Relaxed point defects in Cd2SnGeN4 (Pmn21)

Each is one defect in a periodic cell, named by the atoms that it adds and removes. Nearby atoms may have rearranged, and its site needn't be the most stable one. Unless it was free, the lattice is the bulk crystal's, which may come from another functional.

Cd in place of one N atom (Cd17Ge8N31Sn8, charge +3), loosely relaxed in r2SCAN:
64
Lattice="6.6041 6.1812 -5.6016 6.6041 -6.1812 -5.6016 -6.6041 6.1812 -5.6016" pbc="T T T"
N 6.569 5.391 -14.894
Cd 4.939 4.071 -14.004
Cd 8.197 4.06 -13.972
N 3.376 6.9 -11.984
N 1.779 10.368 -11.786
N 4.823 4.239 -11.74
N 1.709 4.289 -11.689
N 8.273 4.284 -11.711
Cd 1.726 2.117 -11.37
Cd 4.96 2.073 -11.22
Cd 8.234 2.088 -11.228
Ge 3.287 5.197 -11.198
Cd 1.683 8.221 -11.225
Sn 6.505 5.191 -11.013
N 9.893 -0.942 -9.371
N 3.3 5.278 -9.355
N 3.251 -0.982 -9.327
N 6.573 -0.72 -9.179
N -0.028 5.459 -9.152
Ge -0.125 0.996 -9.142
N -1.652 1.957 -9.05
N 5.043 1.91 -8.964
N 8.151 1.887 -8.974
N 6.592 5.413 -8.982
N -1.579 8.088 -8.956
N 1.548 8.102 -8.971
N 1.496 1.88 -8.881
Sn 3.36 0.849 -8.478
Cd 1.621 4.115 -8.456
Cd 4.967 -2.113 -8.445
Sn 9.867 0.869 -8.433
Ge 6.599 0.982 -8.419
Cd 4.875 4.043 -8.396
Cd 8.29 4.023 -8.43
Cd -1.645 4.102 -8.395
Sn 3.287 7.091 -8.437
Ge -0.001 7.173 -8.418
Cd 8.186 -1.972 -8.293
Sn -3.245 7.008 -8.316
Cd 0.852 1.112 -6.738
N 6.589 0.912 -6.557
N -0.01 7.087 -6.566
N 3.112 0.778 -6.381
N 3.291 6.941 -6.393
N -3.281 6.836 -6.279
N 4.799 -1.823 -6.2
N 4.809 4.216 -6.165
N 1.76 4.328 -6.209
N -1.724 4.199 -6.137
Cd 4.836 -3.975 -5.777
Sn 6.611 5.136 -5.757
Ge 3.236 -0.967 -5.592
Sn 6.552 -0.883 -5.587
Cd -1.626 2.045 -5.584
Cd 4.959 2.05 -5.622
Ge -3.3 5.111 -5.581
Sn -0.015 5.288 -5.625
Ge 3.325 5.262 -5.636
Cd 2.151 2.596 -5.024
N 3.287 -0.915 -3.747
N -1.528 1.895 -3.335
N 1.6 1.918 -3.078
Ge -0.007 0.974 -2.716
N -0.033 0.893 -0.834

Cd in place of one N atom (Cd17Ge8N31Sn8, charge -1), loosely relaxed in r2SCAN:
64
Lattice="6.6041 6.1812 -5.6016 6.6041 -6.1812 -5.6016 -6.6041 6.1812 -5.6016" pbc="T T T"
N 6.602 5.458 -14.755
Cd 4.951 4.155 -13.968
Cd 8.253 4.154 -13.964
N 1.842 4.22 -12.005
N 6.606 1.192 -11.949
N 3.27 6.928 -11.929
N 1.725 10.438 -11.751
N 4.859 4.319 -11.723
N 8.351 4.319 -11.719
Cd 1.657 2.144 -11.242
Cd 4.811 2.177 -11.156
Cd 8.399 2.176 -11.156
Ge 3.257 5.19 -11.25
Sn 6.605 5.301 -11.205
Cd 1.585 8.253 -11.203
Sn -0.003 11.467 -11.197
N 3.194 5.261 -9.363
N 3.273 -0.901 -9.335
N 9.927 -0.908 -9.343
N 6.604 -0.662 -9.316
N 6.603 5.453 -9.15
N -1.6 1.821 -9.003
N 1.593 1.826 -9.001
Cd -0.042 5.141 -8.957
N 5.011 1.97 -8.946
N 8.195 1.97 -8.946
N -1.58 8.197 -8.919
N 1.579 8.194 -8.918
Cd 4.991 -2.115 -8.635
Cd 8.213 -2.119 -8.632
Ge 6.603 1.032 -8.527
Sn 3.342 0.868 -8.379
Sn 9.86 0.858 -8.384
Ge -0.002 0.987 -8.423
Cd 4.976 4.131 -8.411
Cd 8.226 4.133 -8.412
Sn -3.277 7.088 -8.408
Sn 3.278 7.087 -8.407
Cd 1.998 3.796 -8.183
Ge 0 7.44 -8.201
Cd -2.039 3.764 -8.146
N 6.605 0.913 -6.691
N 0.001 0.93 -6.564
N 4.764 -1.96 -6.406
N -3.313 6.896 -6.366
N 3.315 6.897 -6.366
N 3.333 0.748 -6.323
N 4.877 4.255 -6.15
N -1.802 4.25 -6.009
N 1.798 4.251 -6.031
Sn 6.607 -0.993 -5.906
Sn 0 5.352 -5.805
Cd 4.948 -4.035 -5.641
Ge 3.351 -0.992 -5.646
Cd -1.658 2.048 -5.582
Cd 1.658 2.057 -5.589
Cd 5.019 2.071 -5.601
Ge -3.353 5.214 -5.573
Ge 3.347 5.21 -5.581
N 3.422 -0.924 -3.757
N -1.558 1.862 -3.353
N 1.557 1.86 -3.356
Ge -0.001 0.975 -2.783
N 0 0.92 -0.928

Cd in place of one N atom (Cd17Ge8N31Sn8, charge +2, atomic moments summing to 0.7 μB), loosely relaxed in r2SCAN:
64
Lattice="6.6041 6.1812 -5.6016 6.6041 -6.1812 -5.6016 -6.6041 6.1812 -5.6016" pbc="T T T"
N 6.602 5.467 -14.782
Cd 4.953 4.161 -14.008
Cd 8.257 4.18 -13.977
N 6.619 1.092 -11.962
N 3.274 6.922 -11.98
N 1.88 4.19 -11.935
N 4.89 4.314 -11.757
N 1.754 10.459 -11.769
N 8.37 4.314 -11.714
Cd 1.648 2.092 -11.203
Cd 4.856 2.184 -11.156
Cd 8.386 2.172 -11.157
Ge 3.318 5.209 -11.249
Sn 6.621 5.313 -11.218
Cd 1.639 8.285 -11.202
N 9.874 -0.978 -9.417
N 3.206 5.291 -9.385
N 3.277 -0.84 -9.334
N 6.608 -0.682 -9.153
Cd -0.77 5.329 -9.177
N 6.598 5.46 -9.166
N -1.635 1.794 -9.02
N 1.533 1.927 -8.956
N 5.016 1.972 -8.932
N 8.178 1.956 -8.937
N -1.571 8.165 -8.91
N 1.579 8.191 -8.917
Cd 8.236 -2.181 -8.583
Cd 4.92 -2.107 -8.574
Ge 6.585 1.061 -8.453
Sn 9.823 0.78 -8.436
Sn 3.296 0.949 -8.375
Ge -0.021 0.982 -8.425
Cd 1.645 4.064 -8.445
Cd 4.925 4.14 -8.438
Cd 8.191 4.138 -8.434
Sn -3.32 7.121 -8.38
Sn 3.283 7.093 -8.403
Ge 0.033 7.468 -8.184
Cd -2.222 3.544 -7.963
N -0.005 0.938 -6.57
N 6.618 0.925 -6.598
N -3.293 6.934 -6.351
N 3.3 6.907 -6.372
N 4.818 -1.946 -6.313
N 3.325 0.764 -6.325
N 1.701 4.308 -6.211
N 4.859 4.26 -6.184
Sn 6.695 -1.027 -6.033
N -1.754 4.298 -6.012
Cd 4.947 -4.068 -5.652
Cd 1.653 2.129 -5.665
Ge 3.301 5.19 -5.665
Ge 3.341 -0.966 -5.649
Cd 4.984 2.106 -5.599
Ge -3.344 5.254 -5.569
Sn 6.59 5.282 -5.625
Sn 0.007 5.363 -5.61
Cd -1.652 2.016 -5.541
N 3.516 -0.911 -3.737
N 1.546 1.852 -3.416
N -1.569 1.891 -3.34
Ge -0.008 0.98 -2.799
N 0.007 0.919 -0.95

Cd in place of one Ge atom (Cd17Ge7N32Sn8, charge -2), relaxed in r2SCAN:
64
Lattice="6.6041 6.1812 -5.6016 6.6041 -6.1812 -5.6016 -6.6041 6.1812 -5.6016" pbc="T T T"
N 6.603 5.165 -14.863
Cd 4.944 4.077 -14.001
Cd 8.264 4.077 -14.001
N 3.279 6.901 -11.981
N 1.735 4.28 -11.774
N 1.79 10.419 -11.815
N 4.864 4.264 -11.736
N 8.345 4.264 -11.736
Cd 1.673 2.089 -11.24
Cd 4.932 2.096 -11.215
Cd 8.278 2.097 -11.215
Ge 3.298 5.2 -11.226
Sn 6.604 5.307 -11.152
Cd 1.672 8.281 -11.205
N 3.318 -0.91 -9.355
N 9.889 -0.91 -9.355
N 3.316 5.293 -9.376
N 0 5.463 -9.157
N 6.604 -0.732 -9.147
N -1.853 2.096 -9.065
N 1.851 2.095 -9.065
N 6.604 5.417 -9.084
N 5.096 1.901 -8.969
N 8.111 1.9 -8.97
N -1.569 8.077 -8.95
N 1.569 8.078 -8.951
Cd -0.001 1.028 -8.467
Cd 4.929 4.052 -8.452
Cd 8.279 4.052 -8.452
Cd 4.962 -2.094 -8.42
Cd 8.244 -2.094 -8.42
Sn 3.343 0.924 -8.433
Sn 9.864 0.924 -8.433
Ge 6.604 0.979 -8.397
Cd -1.659 4.125 -8.392
Cd 1.659 4.124 -8.392
Sn 3.307 7.074 -8.412
Ge 0 7.172 -8.407
N 6.605 0.921 -6.532
N 0.001 7.1 -6.548
N 3.327 0.72 -6.379
N -3.279 6.886 -6.375
N 3.28 6.886 -6.375
N 0.002 0.968 -6.286
N 4.87 -1.901 -6.172
N 4.814 4.238 -6.213
N -1.729 4.272 -6.131
N 1.73 4.272 -6.131
Cd 4.931 -4.092 -5.639
Ge 3.306 -0.98 -5.624
Sn 6.604 -0.899 -5.607
Cd -1.694 2.101 -5.59
Cd 1.697 2.102 -5.59
Cd 4.934 2.1 -5.603
Ge -3.299 5.188 -5.61
Ge 3.299 5.188 -5.61
Sn 6.604 5.196 -5.648
Sn 0 5.29 -5.596
N 3.287 -0.887 -3.775
N -1.558 1.918 -3.298
N 1.558 1.918 -3.298
Sn 3.297 0.893 -2.81
Ge 0 0.966 -2.781
N 0.001 0.876 -0.921

Cd in place of one Ge atom (Cd17Ge7N32Sn8, charge -1, atomic moments summing to 0.8 μB), loosely relaxed in r2SCAN:
64
Lattice="6.6041 6.1812 -5.6016 6.6041 -6.1812 -5.6016 -6.6041 6.1812 -5.6016" pbc="T T T"
N 6.603 5.175 -14.872
Cd 4.945 4.065 -13.997
Cd 8.262 4.064 -13.998
N 3.298 6.907 -11.975
N 1.738 4.286 -11.777
N 1.787 10.416 -11.809
N 4.865 4.264 -11.742
N 8.345 4.264 -11.742
Cd 1.677 2.095 -11.247
Cd 4.935 2.096 -11.218
Cd 8.275 2.096 -11.218
Ge 3.302 5.198 -11.222
Cd 1.673 8.277 -11.205
Sn 6.605 5.285 -11.144
N 3.298 -0.914 -9.351
N 9.909 -0.915 -9.351
N 3.317 5.291 -9.373
N 6.603 -0.734 -9.15
N -0.001 5.461 -9.153
N -1.842 2.096 -9.06
N 1.839 2.094 -9.06
N 6.604 5.419 -9.082
N 5.092 1.899 -8.968
N 8.115 1.899 -8.968
N -1.567 8.078 -8.953
N 1.567 8.077 -8.954
Cd -0.001 1.029 -8.476
Cd 4.961 -2.094 -8.42
Cd 8.245 -2.093 -8.42
Sn 3.342 0.924 -8.43
Sn 9.865 0.924 -8.43
Ge 6.604 0.975 -8.395
Cd -1.662 4.133 -8.392
Cd 1.66 4.132 -8.392
Cd 4.931 4.053 -8.448
Cd 8.277 4.053 -8.449
Sn 3.308 7.076 -8.411
Ge 0 7.172 -8.406
N 6.605 0.92 -6.531
N 0.001 7.103 -6.547
N 3.308 0.726 -6.374
N -3.28 6.889 -6.372
N 3.282 6.889 -6.372
N 0.001 0.951 -6.301
N 4.867 -1.895 -6.175
N 4.818 4.235 -6.207
N -1.731 4.272 -6.127
N 1.731 4.272 -6.127
Sn 6.604 5.199 -5.673
Cd 4.928 -4.086 -5.644
Ge 3.304 -0.983 -5.621
Sn 6.604 -0.903 -5.603
Cd -1.687 2.109 -5.586
Cd 1.689 2.109 -5.585
Cd 4.933 2.095 -5.604
Ge -3.302 5.189 -5.614
Ge 3.302 5.189 -5.614
Sn 0 5.293 -5.602
N 3.285 -0.889 -3.772
N -1.557 1.918 -3.305
N 1.557 1.919 -3.304
Sn 3.297 0.896 -2.809
Ge 0 0.97 -2.78
N 0.001 0.886 -0.919

Cd in place of one Sn atom (Cd17Ge8N32Sn7, charge -2), relaxed in r2SCAN:
64
Lattice="6.6041 6.1812 -5.6016 6.6041 -6.1812 -5.6016 -6.6041 6.1812 -5.6016" pbc="T T T"
N 6.605 5.463 -14.759
Cd 4.962 4.085 -14.013
Cd 8.248 4.085 -14.013
N 3.328 6.895 -11.961
N 1.897 4.172 -11.807
N 4.922 4.282 -11.759
N 8.29 4.282 -11.76
N 1.746 10.431 -11.736
Cd 1.676 2.1 -11.212
Cd 4.91 2.12 -11.238
Cd 8.302 2.12 -11.238
Ge 3.325 5.159 -11.234
Sn 6.606 5.311 -11.19
Cd 1.642 8.223 -11.206
N 3.296 -0.91 -9.354
N 9.914 -0.91 -9.354
N 3.337 5.267 -9.364
N 6.605 -0.688 -9.184
N 6.605 5.46 -9.134
N 5.02 1.932 -8.997
N 8.191 1.931 -8.998
N 0.001 5.441 -8.993
N -1.559 1.91 -8.942
N 1.563 1.91 -8.942
N -1.558 8.098 -8.93
N 1.561 8.098 -8.931
Cd 4.988 -2.066 -8.387
Cd 8.223 -2.067 -8.388
Sn 3.31 0.898 -8.407
Sn 9.902 0.898 -8.407
Ge 0.002 0.992 -8.399
Ge 6.606 1.031 -8.416
Cd -1.639 4.098 -8.449
Cd 1.64 4.098 -8.449
Cd 4.963 4.076 -8.396
Cd 8.247 4.075 -8.396
Ge 0.002 7.143 -8.364
Sn 3.308 7.076 -8.423
N 6.606 1.029 -6.609
N 0.002 0.938 -6.538
N 0.003 7.152 -6.495
N 3.281 0.713 -6.36
N -3.301 6.883 -6.376
N 3.306 6.883 -6.376
N 4.712 -2.009 -6.205
N -1.742 4.264 -6.146
N 1.746 4.264 -6.147
N 4.861 4.25 -6.134
Cd 4.934 -4.081 -5.61
Ge 3.284 -1.022 -5.633
Cd 6.607 -0.94 -5.608
Cd 4.966 2.042 -5.604
Cd -1.672 2.107 -5.612
Cd 1.677 2.107 -5.613
Ge -3.299 5.187 -5.608
Ge 3.302 5.187 -5.608
Sn 0.001 5.303 -5.632
Sn 6.606 5.271 -5.607
N 3.268 -0.914 -3.763
N -1.551 1.921 -3.352
N 1.555 1.92 -3.353
Sn 3.3 0.894 -2.822
Ge 0.002 0.994 -2.795
N 0.003 0.91 -0.935

Cd in place of one Sn atom (Cd17Ge8N32Sn7, charge -1, atomic moments summing to 0.8 μB), relaxed in r2SCAN:
64
Lattice="6.6041 6.1812 -5.6016 6.6041 -6.1812 -5.6016 -6.6041 6.1812 -5.6016" pbc="T T T"
N 6.605 5.459 -14.756
Cd 4.963 4.086 -14.012
Cd 8.247 4.085 -14.012
N 3.311 6.899 -11.963
N 1.891 4.171 -11.807
N 4.915 4.285 -11.755
N 8.299 4.285 -11.755
N 1.744 10.43 -11.738
Cd 1.673 2.096 -11.212
Cd 4.912 2.12 -11.234
Cd 8.3 2.12 -11.234
Ge 3.318 5.159 -11.23
Sn 6.607 5.306 -11.19
Cd 1.643 8.235 -11.202
N 3.296 -0.916 -9.353
N 9.913 -0.915 -9.353
N 3.322 5.268 -9.357
N 6.605 -0.696 -9.182
N 6.605 5.457 -9.134
N 5.02 1.934 -8.987
N 8.19 1.934 -8.987
N 0.001 5.451 -9.009
N -1.558 1.911 -8.94
N 1.561 1.911 -8.94
N -1.559 8.098 -8.936
N 1.561 8.097 -8.937
Cd 4.985 -2.073 -8.392
Cd 8.225 -2.073 -8.392
Sn 3.308 0.897 -8.417
Sn 9.904 0.897 -8.416
Ge 0.002 0.989 -8.402
Ge 6.605 1.027 -8.436
Cd -1.635 4.09 -8.445
Cd 1.637 4.09 -8.446
Cd 4.959 4.081 -8.395
Cd 8.251 4.08 -8.396
Sn 3.31 7.084 -8.415
Ge 0.001 7.162 -8.361
N 6.607 1.019 -6.613
N 0.003 0.937 -6.536
N 0.002 7.149 -6.496
N 3.299 0.719 -6.361
N -3.301 6.886 -6.37
N 3.305 6.887 -6.369
N 4.719 -2.009 -6.205
N -1.742 4.265 -6.152
N 1.745 4.265 -6.153
N 4.863 4.25 -6.136
Cd 4.936 -4.085 -5.611
Ge 3.292 -1.021 -5.628
Cd 6.607 -0.955 -5.621
Cd -1.672 2.108 -5.614
Cd 1.677 2.109 -5.615
Cd 4.967 2.054 -5.601
Ge -3.299 5.185 -5.608
Ge 3.302 5.185 -5.608
Sn 0.001 5.3 -5.629
Sn 6.606 5.273 -5.605
N 3.284 -0.913 -3.755
N -1.552 1.917 -3.358
N 1.554 1.917 -3.358
Sn 3.297 0.903 -2.813
Ge 0.002 0.996 -2.795
N 0.002 0.909 -0.935

Ge in place of one N atom (Cd16Ge9N31Sn8, charge +1), loosely relaxed in r2SCAN:
64
Lattice="6.6041 6.1812 -5.6016 6.6041 -6.1812 -5.6016 -6.6041 6.1812 -5.6016" pbc="T T T"
N 6.62 5.407 -14.778
Cd 8.265 4.129 -13.947
Cd 4.925 4.233 -13.942
N 6.591 1.077 -12.051
N 3.234 6.911 -11.972
N 1.783 4.227 -11.904
N 1.747 10.461 -11.787
N 4.86 4.339 -11.687
N 8.396 4.331 -11.657
Cd 1.648 2.107 -11.218
Cd 4.859 2.174 -11.193
Cd 8.325 2.157 -11.196
Ge 3.247 5.202 -11.225
Sn 6.629 5.309 -11.182
Cd 1.612 8.296 -11.207
N 9.855 -0.95 -9.389
N 3.111 5.255 -9.351
N 3.24 -0.85 -9.33
N 6.606 -0.641 -9.176
Ge -0.671 5.341 -9.198
N 6.674 5.42 -9.123
N -1.622 1.728 -9.037
N 1.534 1.879 -8.974
N 5.001 1.992 -8.972
N 8.179 1.993 -8.968
N 1.53 8.164 -8.931
N -1.638 8.313 -8.897
Cd 4.931 -2.127 -8.658
Cd 8.205 -2.153 -8.556
Ge 6.582 1.096 -8.477
Sn 9.808 0.827 -8.432
Ge -0.007 0.923 -8.444
Sn 3.305 0.943 -8.395
Cd 1.528 4 -8.395
Cd 8.391 4.149 -8.443
Cd 4.912 4.154 -8.446
Sn 3.229 7.071 -8.389
Sn -3.286 7.154 -8.405
Ge -0.082 7.418 -8.299
Cd -1.732 3.533 -7.916
N -0.01 0.918 -6.576
N 6.588 0.986 -6.64
N 4.813 -1.958 -6.427
N -3.301 6.912 -6.374
N 3.282 6.911 -6.358
N 3.325 0.774 -6.342
N 1.699 4.299 -6.165
N 4.841 4.28 -6.19
Sn 6.6 -0.94 -5.972
N -1.763 4.25 -5.887
Cd 4.929 -4.044 -5.66
Ge 3.409 -0.963 -5.689
Cd 1.644 2.116 -5.653
Cd 4.969 2.13 -5.585
Ge -3.352 5.234 -5.568
Ge 3.286 5.197 -5.636
Sn 6.587 5.268 -5.626
Sn -0.008 5.379 -5.624
Cd -1.693 1.949 -5.523
N 3.822 -0.84 -3.789
N 1.535 1.851 -3.398
N -1.588 1.826 -3.329
Ge -0.007 0.955 -2.775
N -0.002 0.916 -0.927

Ge in place of one N atom (Cd16Ge9N31Sn8, charge +3), loosely relaxed in r2SCAN:
64
Lattice="6.6041 6.1812 -5.6016 6.6041 -6.1812 -5.6016 -6.6041 6.1812 -5.6016" pbc="T T T"
N 6.605 5.419 -14.778
Cd 4.953 4.109 -14.038
Cd 8.266 4.141 -13.979
N 3.259 6.91 -11.963
N 6.618 1.101 -11.84
N 1.741 4.236 -11.842
N 4.836 4.3 -11.789
N 1.755 10.452 -11.766
N 8.359 4.309 -11.701
Cd 1.607 2.111 -11.193
Ge 3.253 5.198 -11.244
Sn 6.593 5.288 -11.221
Cd 1.63 8.28 -11.197
Cd 4.811 2.193 -11.133
Cd 8.442 2.18 -11.135
N 9.882 -0.974 -9.382
N 3.167 5.258 -9.373
Ge -0.969 5.806 -9.352
N 3.262 -0.856 -9.339
N 6.66 5.432 -9.164
N 6.602 -0.681 -9.117
N -1.595 1.798 -9.024
N 1.522 1.916 -8.954
N -1.511 7.922 -8.991
N 5.01 1.985 -8.94
N 8.218 1.958 -8.948
N 1.57 8.119 -8.894
Cd 4.914 -2.142 -8.616
Cd 8.228 -2.149 -8.508
Ge 6.603 1.083 -8.484
Sn 9.858 0.813 -8.414
Ge -0.01 0.94 -8.425
Sn 3.299 0.942 -8.402
Cd 1.642 4.034 -8.391
Cd 4.936 4.149 -8.44
Cd 8.244 4.091 -8.4
Sn 3.307 7.056 -8.395
Cd -1.842 3.656 -8.034
Ge 0.093 7.451 -8.023
N -0.013 0.909 -6.571
N 6.616 1.001 -6.649
N 4.791 -1.985 -6.381
N 3.315 0.756 -6.352
N 3.299 6.894 -6.367
N -3.319 6.932 -6.335
N 1.693 4.301 -6.177
N 4.849 4.285 -6.18
Sn 6.565 -0.926 -6.02
N -1.746 4.288 -5.991
Cd 4.953 -4.079 -5.663
Ge 3.35 -0.984 -5.722
Cd 1.64 2.109 -5.669
Cd 4.959 2.147 -5.707
Cd -1.674 2.007 -5.571
Ge -3.343 5.233 -5.572
Ge 3.29 5.192 -5.633
Sn 0.004 5.342 -5.555
Sn 6.597 5.278 -5.625
N 3.72 -0.844 -3.795
N -1.568 1.851 -3.368
N 1.531 1.874 -3.417
Ge -0.014 0.964 -2.805
Sn 3.211 0.936 -2.743
N 0.009 0.905 -0.96

Ge in place of one N atom (Cd16Ge9N31Sn8, charge +5), loosely relaxed in r2SCAN:
64
Lattice="6.6041 6.1812 -5.6016 6.6041 -6.1812 -5.6016 -6.6041 6.1812 -5.6016" pbc="T T T"
N 6.612 5.432 -14.786
Cd 4.953 4.185 -14.007
Cd 8.275 4.194 -13.985
N 3.252 6.896 -11.956
N 6.625 1.014 -11.912
N 1.809 4.178 -11.845
N 4.856 4.272 -11.774
N 1.77 10.452 -11.77
N 8.356 4.271 -11.707
Cd 1.59 2.079 -11.155
Ge 3.288 5.193 -11.233
Sn 6.598 5.285 -11.219
Cd 1.662 8.293 -11.209
Cd 8.42 2.147 -11.098
Cd 4.845 2.166 -11.122
Ge -1.136 5.978 -9.559
N 9.894 -0.948 -9.388
N 3.165 5.26 -9.369
N 3.307 -0.875 -9.342
N 6.65 5.439 -9.17
N 6.602 -0.705 -9.031
N -1.603 1.81 -9.011
N -1.507 7.805 -8.957
N 1.515 1.911 -8.939
N 8.18 1.943 -8.907
N 5.015 1.983 -8.918
N 1.609 8.161 -8.922
Cd 4.887 -2.177 -8.557
Cd 8.31 -2.191 -8.56
Sn 9.86 0.828 -8.4
Ge -0.022 0.948 -8.413
Sn 3.289 0.934 -8.424
Ge 6.578 1.086 -8.442
Cd 1.689 4.01 -8.374
Cd 8.183 4.078 -8.384
Cd 4.937 4.158 -8.443
Sn 3.316 7.05 -8.387
Cd -1.834 3.71 -8.115
Ge 0.143 7.651 -8.019
N -0.028 0.901 -6.564
N 6.596 0.977 -6.557
N 3.309 0.744 -6.375
N 3.29 6.906 -6.361
Sn 6.67 -1.013 -6.254
N -3.311 6.933 -6.288
N 4.845 -1.958 -6.237
N 1.704 4.295 -6.163
N 4.858 4.293 -6.179
N -1.721 4.298 -6.057
Ge 3.303 -0.98 -5.73
Cd 1.626 2.093 -5.685
Cd 4.887 2.184 -5.743
Cd 4.959 -4.111 -5.64
Cd -1.68 2.031 -5.591
Ge -3.319 5.212 -5.576
Ge 3.299 5.202 -5.636
Sn 6.611 5.28 -5.629
Sn 0.017 5.293 -5.503
N 3.662 -0.787 -3.816
N -1.583 1.862 -3.375
N 1.506 1.87 -3.435
Ge -0.037 0.967 -2.812
Sn 3.122 0.921 -2.673
N 0.01 0.903 -0.971

Ge in place of one N atom (Cd16Ge9N31Sn8, charge +2, atomic moments summing to 0.7 μB), loosely relaxed in r2SCAN:
64
Lattice="6.6041 6.1812 -5.6016 6.6041 -6.1812 -5.6016 -6.6041 6.1812 -5.6016" pbc="T T T"
N 6.619 5.425 -14.78
Cd 8.26 4.13 -13.956
Cd 4.932 4.221 -13.962
N 6.594 1.091 -11.991
N 3.245 6.916 -11.973
N 1.799 4.215 -11.9
N 1.751 10.457 -11.782
N 4.864 4.333 -11.71
N 8.393 4.327 -11.665
Cd 1.642 2.098 -11.216
Cd 4.846 2.186 -11.165
Cd 8.354 2.165 -11.176
Ge 3.262 5.204 -11.235
Sn 6.626 5.309 -11.197
Cd 1.617 8.288 -11.2
N 9.858 -0.951 -9.398
N 3.136 5.265 -9.363
N 3.243 -0.853 -9.338
N 6.606 -0.663 -9.152
Ge -0.741 5.415 -9.237
N 6.663 5.429 -9.139
N -1.619 1.758 -9.037
N 1.531 1.898 -8.97
N 8.175 1.978 -8.952
N 5.006 1.984 -8.949
N 1.522 8.143 -8.922
N -1.62 8.274 -8.896
Cd 4.922 -2.133 -8.654
Cd 8.224 -2.165 -8.556
Ge 6.581 1.078 -8.458
Sn 9.811 0.819 -8.429
Ge -0.008 0.938 -8.438
Sn 3.303 0.94 -8.392
Cd 1.606 4.01 -8.399
Cd 8.31 4.129 -8.429
Cd 4.923 4.151 -8.444
Sn 3.241 7.074 -8.392
Sn -3.301 7.153 -8.392
Ge -0.067 7.443 -8.217
Cd -1.848 3.543 -7.932
N -0.01 0.923 -6.576
N 6.596 0.959 -6.613
N 4.806 -1.974 -6.424
N -3.3 6.922 -6.367
N 3.283 6.908 -6.363
N 3.325 0.77 -6.342
N 1.693 4.307 -6.181
N 4.844 4.274 -6.189
Sn 6.608 -0.987 -6.01
N -1.753 4.276 -5.936
Cd 4.933 -4.06 -5.668
Ge 3.402 -0.969 -5.704
Cd 1.645 2.119 -5.661
Cd 4.97 2.126 -5.593
Ge -3.354 5.244 -5.575
Ge 3.292 5.197 -5.644
Sn 6.587 5.271 -5.626
Sn 0.002 5.382 -5.598
Cd -1.681 1.964 -5.528
N 3.83 -0.829 -3.798
N 1.539 1.847 -3.411
N -1.586 1.836 -3.339
Ge -0.008 0.96 -2.784
N 0 0.913 -0.938

Ge in place of one N atom (Cd16Ge9N31Sn8, charge +4, atomic moments summing to 0.7 μB), loosely relaxed in r2SCAN:
64
Lattice="6.6041 6.1812 -5.6016 6.6041 -6.1812 -5.6016 -6.6041 6.1812 -5.6016" pbc="T T T"
N 6.609 5.421 -14.784
Cd 4.949 4.152 -14.022
Cd 8.273 4.171 -13.981
N 3.259 6.905 -11.959
N 6.621 1.058 -11.876
N 1.757 4.22 -11.828
N 4.839 4.285 -11.784
N 1.763 10.455 -11.771
N 8.352 4.292 -11.705
Cd 1.595 2.099 -11.175
Ge 3.266 5.198 -11.235
Sn 6.59 5.286 -11.219
Cd 1.653 8.293 -11.202
Cd 4.824 2.18 -11.133
Cd 8.437 2.167 -11.124
N 9.88 -0.966 -9.383
N 3.17 5.257 -9.369
Ge -1.065 5.883 -9.421
N 3.287 -0.864 -9.342
N 6.655 5.435 -9.166
N 6.601 -0.692 -9.083
N -1.598 1.797 -9.017
N -1.503 7.833 -8.986
N 1.52 1.911 -8.947
N 5.016 1.983 -8.936
N 8.202 1.951 -8.939
N 1.601 8.144 -8.908
Cd 4.906 -2.155 -8.586
Cd 8.255 -2.164 -8.518
Ge 6.596 1.084 -8.473
Sn 9.858 0.818 -8.407
Ge -0.013 0.94 -8.419
Sn 3.298 0.94 -8.413
Cd 1.652 4.027 -8.388
Cd 4.938 4.149 -8.438
Cd 8.224 4.084 -8.397
Sn 3.322 7.051 -8.392
Cd -1.821 3.676 -8.071
Ge 0.133 7.546 -8.026
N -0.019 0.904 -6.567
N 6.618 1.008 -6.617
N 3.314 0.751 -6.362
N 3.295 6.896 -6.365
N 4.811 -1.976 -6.312
N -3.318 6.934 -6.315
N 1.698 4.297 -6.175
N 4.853 4.286 -6.175
Sn 6.603 -0.947 -6.118
N -1.735 4.293 -6.023
Ge 3.322 -0.98 -5.722
Cd 1.635 2.102 -5.677
Cd 4.93 2.161 -5.722
Cd 4.956 -4.098 -5.649
Cd -1.675 2.021 -5.582
Ge -3.331 5.224 -5.575
Ge 3.293 5.193 -5.634
Sn 6.605 5.277 -5.63
Sn 0.012 5.315 -5.531
N 3.671 -0.83 -3.801
N -1.57 1.861 -3.372
N 1.518 1.879 -3.425
Ge -0.023 0.966 -2.808
Sn 3.161 0.927 -2.712
N 0.009 0.904 -0.965
